Relaxed surfaces of BMn2 (Cmcm)

Miller indices refer to the conventional cell with roughly a = 2.9 Å, b = 13.8 Å, c = 3.0 Å. A slab's termination, or an adsorbate's site, needn't be the most stable one. Unless it was free, the lattice is the bulk crystal's, which may come from another functional.

A (010) slab (4 B and 8 Mn atoms), relaxed in r2SCAN:
12
Lattice="2.979 0 0 0 2.9626 0 0 0 26.6616" pbc="T T F"
Mn 0 2.222 7.089
Mn 1.49 0.741 8.778
B 0 2.222 9.399
B 0 0.741 10.426
Mn 1.49 2.222 11.015
Mn 0 0.741 12.669
Mn 1.49 2.222 13.993
Mn 0 0.741 15.648
B 1.49 2.222 16.236
B 1.49 0.741 17.262
Mn 0 2.222 17.883
Mn 1.49 0.741 19.571

A (010) slab with H added as an adsorbate (20 B, 1 H and 40 Mn atoms, net moment 0.3 μB), relaxed in r2SCAN with the first 30 atoms held:
61
Lattice="2.979 5.9252 0 -5.958 2.9626 0 0 0 26.6616" pbc="T T F"
Mn -2.979 2.222 5.839
Mn 0 2.222 5.839
Mn -2.979 5.185 5.839
Mn 0 5.185 5.839
Mn -2.979 8.147 5.839
Mn -1.49 0.741 7.528
Mn -4.469 3.703 7.528
Mn -1.49 3.703 7.528
Mn 1.49 3.703 7.528
Mn -1.49 6.666 7.528
B -2.979 2.222 8.149
B 0 2.222 8.149
B -2.979 5.185 8.149
B 0 5.185 8.149
B -2.979 8.147 8.149
B 0 0.741 9.176
B -2.979 3.703 9.176
B 0 3.703 9.176
B -2.979 6.666 9.176
B 0 6.666 9.176
Mn -4.469 2.222 9.765
Mn -1.49 2.222 9.765
Mn -4.469 5.185 9.765
Mn -1.49 5.185 9.765
Mn 1.49 5.185 9.765
Mn 0 0.741 11.419
Mn -2.979 3.703 11.419
Mn 0 3.703 11.419
Mn -2.979 6.666 11.419
Mn 0 6.666 11.419
Mn -4.469 2.224 12.742
Mn -1.487 2.224 12.745
Mn -4.471 5.184 12.745
Mn -1.489 5.184 12.742
Mn 1.489 5.185 12.743
Mn -0.001 0.743 14.402
Mn -2.979 3.705 14.397
Mn 0.001 3.704 14.402
Mn -2.98 6.665 14.394
Mn 0.001 6.67 14.393
B -4.472 2.223 14.982
B -1.485 2.225 14.993
B -4.473 5.185 14.993
B -1.487 5.186 14.981
B 1.49 5.186 14.983
B -1.49 0.742 16.013
B -4.47 3.704 16.014
B -1.488 3.706 16.013
B 1.49 3.706 16.013
B -1.49 6.668 16.008
Mn -2.983 2.222 16.628
Mn -2.974 5.187 16.629
Mn -0.001 5.193 16.626
Mn -2.978 8.143 16.629
Mn 0 2.223 16.655
Mn -4.437 3.68 18.317
Mn -1.511 3.729 18.315
Mn 1.51 3.729 18.315
Mn 1.461 6.642 18.316
Mn -1.49 6.667 18.327
H -0.003 2.257 18.438

A (010) slab with Cl added as an adsorbate (20 B, 1 Cl and 40 Mn atoms, net moment 0.8 μB), relaxed in r2SCAN with the first 30 atoms held:
61
Lattice="2.979 5.9252 0 -5.958 2.9626 0 0 0 26.6616" pbc="T T F"
Mn -2.979 2.222 5.839
Mn 0 2.222 5.839
Mn -2.979 5.185 5.839
Mn 0 5.185 5.839
Mn -2.979 8.147 5.839
Mn -1.49 0.741 7.528
Mn -4.469 3.703 7.528
Mn -1.49 3.703 7.528
Mn 1.49 3.703 7.528
Mn -1.49 6.666 7.528
B -2.979 2.222 8.149
B 0 2.222 8.149
B -2.979 5.185 8.149
B 0 5.185 8.149
B -2.979 8.147 8.149
B 0 0.741 9.176
B -2.979 3.703 9.176
B 0 3.703 9.176
B -2.979 6.666 9.176
B 0 6.666 9.176
Mn -4.469 2.222 9.765
Mn -1.49 2.222 9.765
Mn -4.469 5.185 9.765
Mn -1.49 5.185 9.765
Mn 1.49 5.185 9.765
Mn 0 0.741 11.419
Mn -2.979 3.703 11.419
Mn 0 3.703 11.419
Mn -2.979 6.666 11.419
Mn 0 6.666 11.419
Mn -4.467 2.223 12.743
Mn -1.49 2.222 12.743
Mn -4.468 5.184 12.746
Mn -1.489 5.185 12.743
Mn 1.488 5.184 12.743
Mn 0.001 0.735 14.397
Mn -2.982 3.704 14.395
Mn 0.003 3.703 14.395
Mn -2.98 6.671 14.397
Mn 0 6.666 14.399
B -4.467 2.225 14.99
B -1.496 2.222 14.981
B -4.468 5.185 14.995
B -1.484 5.184 14.981
B 1.488 5.181 14.989
B -4.467 3.702 16.032
B -1.49 3.703 15.999
B 1.488 3.705 16.032
B -1.488 6.667 16.006
B 1.488 6.665 16.006
Mn -2.979 2.223 16.643
Mn -0.01 2.216 16.606
Mn -2.969 5.19 16.609
Mn 0 5.183 16.643
Mn -2.979 8.147 16.646
Mn -1.489 3.703 18.295
Mn -1.482 6.669 18.308
Mn 1.483 6.662 18.308
Mn 1.486 3.655 18.362
Mn -4.466 3.752 18.361
Cl -4.496 5.184 20.294

A (010) slab (20 B and 40 Mn atoms), relaxed in r2SCAN with the first 30 atoms held:
60
Lattice="2.979 5.9252 0 -5.958 2.9626 0 0 0 26.6616" pbc="T T F"
Mn -2.979 2.222 5.839
Mn 0 2.222 5.839
Mn -2.979 5.185 5.839
Mn 0 5.185 5.839
Mn -2.979 8.147 5.839
Mn -1.49 0.741 7.528
Mn -4.469 3.703 7.528
Mn -1.49 3.703 7.528
Mn 1.49 3.703 7.528
Mn -1.49 6.666 7.528
B -2.979 2.222 8.149
B 0 2.222 8.149
B -2.979 5.185 8.149
B 0 5.185 8.149
B -2.979 8.147 8.149
B 0 0.741 9.176
B -2.979 3.703 9.176
B 0 3.703 9.176
B -2.979 6.666 9.176
B 0 6.666 9.176
Mn -4.469 2.222 9.765
Mn -1.49 2.222 9.765
Mn -4.469 5.185 9.765
Mn -1.49 5.185 9.765
Mn 1.49 5.185 9.765
Mn 0 0.741 11.419
Mn -2.979 3.703 11.419
Mn 0 3.703 11.419
Mn -2.979 6.666 11.419
Mn 0 6.666 11.419
Mn -4.469 2.222 12.743
Mn -1.49 2.222 12.743
Mn -4.469 5.185 12.743
Mn -1.489 5.185 12.743
Mn 1.489 5.185 12.742
Mn 0 0.74 14.395
Mn -2.979 3.703 14.395
Mn -0.001 3.703 14.395
Mn -2.98 6.666 14.395
Mn 0 6.666 14.396
B -4.469 2.222 14.987
B -1.49 2.222 14.987
B -4.469 5.185 14.988
B -1.489 5.185 14.987
B 1.489 5.184 14.987
B -1.489 0.74 16.012
B -4.468 3.704 16.012
B -1.49 3.703 16.012
B 1.488 3.703 16.012
B -1.49 6.666 16.012
Mn -2.98 2.221 16.634
Mn -0.002 2.221 16.632
Mn -2.978 5.185 16.632
Mn 0 5.185 16.634
Mn -2.979 8.147 16.635
Mn -1.489 0.741 18.322
Mn -4.468 3.705 18.321
Mn -1.49 3.703 18.321
Mn 1.488 3.701 18.321
Mn -1.49 6.666 18.322
